Relaxed surfaces of C9N20Mg11O2Al2H2Cl2 (P-3m1)

Miller indices refer to the conventional cell with roughly a = 3.2 Å, c = 58.6 Å. A slab's termination, or an adsorbate's site, needn't be the most stable one. Unless it was free, the lattice is the bulk crystal's, which may come from another functional.

A (0001) slab (2 Al, 9 C, 2 Cl, 2 H, 11 Mg, 20 N and 2 O atoms), relaxed in r2SCAN+rVV10 with the first 41 atoms held:
48
Lattice="3.237 0 0 -1.6185 2.8033 0 0 0 70.8767" pbc="T T F"
H 0 0 12.464
N 0 0 13.487
Al 1.619 0.934 14.124
O 1.619 0.934 15.82
Mg 0 0 16.892
N 0 1.869 18.02
C 0 1.869 19.243
N 0 1.869 20.465
Mg 1.619 0.934 21.598
N 0 0 22.732
C 0 0 23.954
N 0 0 25.177
Mg 0 1.869 26.31
N 1.619 0.934 27.444
C 1.619 0.934 28.666
N 1.619 0.934 29.889
Mg 0 0 31.022
N 0 1.869 32.155
C 0 1.869 33.378
N 0 1.869 34.601
Mg 1.619 0.934 35.734
N 0 0 36.867
C 0 0 38.09
N 0 0 39.313
Mg 0 1.869 40.446
N 1.619 0.934 41.579
C 1.619 0.934 42.802
N 1.619 0.934 44.025
Mg 0 0 45.158
N 0 1.869 46.291
C 0 1.869 47.514
N 0 1.869 48.737
Mg 1.619 0.934 49.87
N 0 0 51.003
C 0 0 52.226
N 0 0 53.449
Mg 0 1.869 54.582
N 1.619 0.934 55.715
C 1.619 0.934 56.938
N 1.619 0.934 58.161
Mg 0 0 59.288
Cl 0 1.869 7.159
Mg 0 0 8.662
Cl 1.619 0.934 10.167
O 0 1.869 60.361
Al 0 1.869 62.057
N 0 0 62.696
H 0 0 63.72

A (0001) slab (4 Al, 18 C, 4 Cl, 4 H, 22 Mg, 40 N and 4 O atoms), relaxed in r2SCAN+rVV10 with the first 50 atoms held:
96
Lattice="3.237 0 0 -1.6185 2.8033 0 0 0 129.7272" pbc="T T F"
N 0 1.869 34.601
Mg 1.619 0.934 35.734
N 0 0 36.867
C 0 0 38.09
N 0 0 39.313
Mg 0 1.869 40.446
N 1.619 0.934 41.579
C 1.619 0.934 42.802
N 1.619 0.934 44.025
Mg 0 0 45.158
N 0 1.869 46.291
C 0 1.869 47.514
N 0 1.869 48.737
Mg 1.619 0.934 49.87
N 0 0 51.003
C 0 0 52.226
N 0 0 53.449
Mg 0 1.869 54.582
N 1.619 0.934 55.715
C 1.619 0.934 56.938
N 1.619 0.934 58.161
Mg 0 0 59.288
O 0 1.869 60.36
Al 0 1.869 62.056
N 0 0 62.694
H 0 0 63.717
Cl 0 1.869 66.011
Mg 0 0 67.515
Cl 1.619 0.934 69.02
H 0 0 71.314
N 0 0 72.337
Al 1.619 0.934 72.975
O 1.619 0.934 74.671
Mg 0 0 75.743
N 0 1.869 76.87
C 0 1.869 78.093
N 0 1.869 79.316
Mg 1.619 0.934 80.449
N 0 0 81.582
C 0 0 82.805
N 0 0 84.028
Mg 0 1.869 85.161
N 1.619 0.934 86.294
C 1.619 0.934 87.517
N 1.619 0.934 88.74
Mg 0 0 89.873
N 0 1.869 91.006
C 0 1.869 92.229
N 0 1.869 93.452
Mg 1.619 0.934 94.585
Cl 0 1.869 7.159
Mg 0 0 8.662
Cl 1.619 0.934 10.167
H 0 0 12.464
N 0 0 13.487
Al 1.619 0.934 14.124
O 1.619 0.934 15.82
Mg 0 0 16.892
N 0 1.869 18.02
C 0 1.869 19.243
N 0 1.869 20.465
Mg 1.619 0.934 21.598
N 0 0 22.732
C 0 0 23.954
N 0 0 25.177
Mg 0 1.869 26.31
N 1.619 0.934 27.444
C 1.619 0.934 28.666
N 1.619 0.934 29.889
Mg 0 0 31.022
N 0 1.869 32.155
C 0 1.869 33.378
N 0 0 95.718
C 0 0 96.941
N 0 0 98.164
Mg 0 1.869 99.297
N 1.619 0.934 100.43
C 1.619 0.934 101.653
N 1.619 0.934 102.876
Mg 0 0 104.009
N 0 1.869 105.142
C 0 1.869 106.365
N 0 1.869 107.587
Mg 1.619 0.934 108.721
N 0 0 109.854
C 0 0 111.076
N 0 0 112.299
Mg 0 1.869 113.433
N 1.619 0.934 114.566
C 1.619 0.934 115.788
N 1.619 0.934 117.011
Mg 0 0 118.139
O 0 1.869 119.211
Al 0 1.869 120.907
N 0 0 121.547
H 0 0 122.571
